Relaxed structures from a DFT study of perovskite SrTiO3; (110) film at +0.5% biaxial strain

They can include metastable forms, forms that only their symmetry keeps from distorting, and reference structures, such as a clean host or a free molecule. Many lattices were held, and may come from another functional. Learned potentials proposed many of the starting structures, and made any amorphous part.

A crystal, started in the perovskite structure (12 O, 4 Sr and 4 Ti atoms), loosely relaxed in PBEsol while clamped as a (110) film:
20
Lattice="3.8936 -0.0162 -3.9115 3.8936 -0.0162 3.9129 0.0372 -7.7921 -0.0015" pbc="T T T"
Ti 5.836 -5.825 -1.981
O 3.926 -2.154 -1.976
Ti 5.812 -1.934 -1.981
O 2.138 -0.029 -1.964
O 3.943 -5.714 -1.876
O 5.695 -0.045 -1.888
Sr 3.905 -7.779 -0.013
Sr 7.799 -7.793 -0.013
O 1.948 -5.912 0.029
O 5.943 -5.853 0.029
Sr 3.887 -3.881 -0.013
Sr 7.78 -3.899 -0.012
O 5.823 -2.032 0.03
O 2.031 -1.941 0.029
O 3.944 -6.05 1.935
Ti 5.83 -5.83 1.931
O 2.157 -3.925 1.948
Ti 5.817 -1.929 1.932
O 5.714 -3.941 2.023
O 3.925 -1.818 2.037

A crystal, started in the perovskite structure (SrTiO3), relaxed in PBEsol while clamped as a (110) film:
{"group": "Cc", "cell": {"a": 9.551, "b": 5.533, "c": 5.485, "beta": 124.99}, "sites": [["O", "4a", 0.0143, 0.4874, 0.0322], ["O", "4a", 0.2507, 0.2227, 0.0062], ["O", "4a", 0.4871, 0.4866, 0.979], ["Sr", "4a", 0.2426, 0.25, 0.5082], ["Ti", "4a", 0.491, 0.2497, 0.2583]]}

A crystal, started in the perovskite structure (12 O, 4 Sr and 4 Ti atoms), relaxed in r2SCAN+rVV10 while clamped as a (110) film:
20
Lattice="3.899 -0.0143 -3.9157 3.899 -0.0143 3.9179 0.0357 -7.8049 -0.0023" pbc="T T T"
O 3.899 -5.909 -2.1
Ti 5.818 -5.886 -1.939
O 2.003 -3.889 -1.938
Ti 5.804 -1.985 -1.938
O 3.881 -1.881 -1.913
O 2.04 -5.911 -0.051
O 5.754 -5.787 -0.05
Sr 3.867 -3.921 0.003
Sr 7.767 -3.936 0.005
O 5.922 -2.022 -0.049
O 1.837 -1.87 -0.05
Sr 3.85 -0.019 0.005
Sr 7.748 -0.033 0.005
O 5.794 -7.805 1.841
O 1.877 -3.888 1.841
O 3.881 -2.007 1.818
O 2.021 -7.791 1.978
Ti 5.822 -5.888 1.978
O 3.898 -5.783 2.002
Ti 5.8 -1.983 1.979

A crystal, started in the perovskite structure (12 O, 4 Sr and 4 Ti atoms), relaxed in LDA while clamped as a (110) film:
20
Lattice="3.8542 -0.0187 -3.8655 3.8542 -0.0187 3.8802 0.0372 -7.7083 -0.0147" pbc="T T T"
O 3.848 -5.974 -2.02
Ti 5.768 -5.804 -1.957
O 5.58 -3.871 -2.013
O 2.096 -3.853 -1.913
Ti 5.749 -1.949 -1.949
O 3.828 -1.749 -1.907
Sr 3.848 -7.717 -0.029
Sr 7.709 -7.743 -0.022
O 1.976 -5.835 -0.034
O 5.72 -5.741 -0.026
Sr 3.837 -3.87 -0.022
Sr 7.683 -3.881 -0.015
O 5.811 -2 -0.019
O 1.847 -1.869 -0.026
O 5.599 -7.725 1.852
Ti 5.768 -5.804 1.916
O 3.829 -2.119 1.861
Ti 5.75 -1.95 1.923
O 2.115 -7.707 1.953
O 3.847 -5.603 1.959
